Relaxed point defects in Lu2Ru2O7 (Fd-3m)

Each is one defect in a periodic cell, named by the atoms that it adds and removes. Nearby atoms may have rearranged, and its site needn't be the most stable one. Unless it was free, the lattice is the bulk crystal's, which may come from another functional.

One interstitial Mg atom (Lu16MgO56Ru16, net moment 0.1 μB), relaxed in r2SCAN with the lattice free:
89
Lattice="-10.0922 -0.0028 -0.0152 -5.0295 5.0302 10.0614 0.036 20.1566 20.123" pbc="T T T"
O -8.452 3.806 3.823
O -1.175 3.713 3.86
Lu -2.823 2.561 4.893
Ru -7.447 2.514 5.016
Mg -10.107 2.571 5.109
O -6.228 3.757 5.908
O -3.749 4.145 6.239
O -8.755 3.35 6.322
O -5.95 6.292 6.285
O -11.274 3.724 6.653
Ru -12.562 4.99 7.494
Lu -7.572 4.994 7.524
Ru -5.018 7.544 7.548
Lu -10.056 7.534 7.567
O -3.751 6.27 8.4
O -11.318 5.916 8.763
O -6.28 6.626 8.801
O -8.448 8.786 8.762
O -4.13 8.798 8.803
O -8.813 6.282 9.156
Lu -5.007 5.014 10
Lu -12.574 7.51 9.994
Ru -7.576 7.546 10.024
Lu -10.093 10.066 10.074
O -6.325 8.845 10.931
O -13.863 6.282 11.268
O -11.022 6.286 11.278
O -6.651 6.302 11.308
O -8.826 8.442 11.278
O -3.788 9.18 11.321
O -8.805 11.329 11.326
O -1.6 11.332 11.346
O -11.367 8.8 11.665
Lu -5.1 7.591 12.318
Ru -10.11 7.547 12.521
Lu -7.553 10.094 12.54
Ru -12.611 10.058 12.571
O -3.769 11.381 13.434
O -9.191 8.86 13.755
O -11.346 10.987 13.835
O -6.329 11.725 13.759
O -8.817 11.353 14.189
Lu -5.078 10.396 14.964
Ru -10.07 10.095 15.08
Lu -12.53 12.587 15.107
Ru -7.578 12.614 15.079
Ru -5.015 15.021 15.09
Lu -10.083 15.075 15.103
O -6.28 13.814 15.98
O -13.837 11.328 16.327
O -6.629 11.325 16.31
O -3.741 14.182 16.339
O -8.805 13.486 16.351
O -5.86 16.341 16.364
O -1.534 16.352 16.352
O -11.316 13.833 16.712
Ru -12.58 15.098 17.598
Lu -7.499 15.131 17.587
Lu -10.062 17.583 17.623
Ru -4.981 17.607 17.732
O -3.732 16.33 18.569
O -11.309 16.015 18.843
O -1.224 18.878 18.849
O -6.267 13.844 18.855
O -6.275 16.683 18.908
O -4.071 18.902 18.905
O -8.79 16.356 19.206
Ru -10.045 15.116 20.092
Lu -12.573 17.628 20.117
Ru -7.528 17.623 20.103
Ru -5.002 20.145 20.131
O -6.266 18.882 21.007
O -10.957 16.379 21.348
O -8.79 18.552 21.341
O -3.748 19.268 21.408
O -11.313 18.913 21.718
Lu -5.044 17.626 22.618
Ru -10.047 17.674 22.574
Ru -12.574 20.154 22.636
Lu -7.533 20.157 22.609
O -3.783 21.414 23.495
O -9.149 18.906 23.85
O -13.473 18.914 23.903
O -6.278 18.895 23.889
O -11.329 21.072 23.926
O -6.267 21.74 23.865
O -8.849 21.475 24.285
O -13.823 21.393 26.381
O -13.433 23.904 28.882
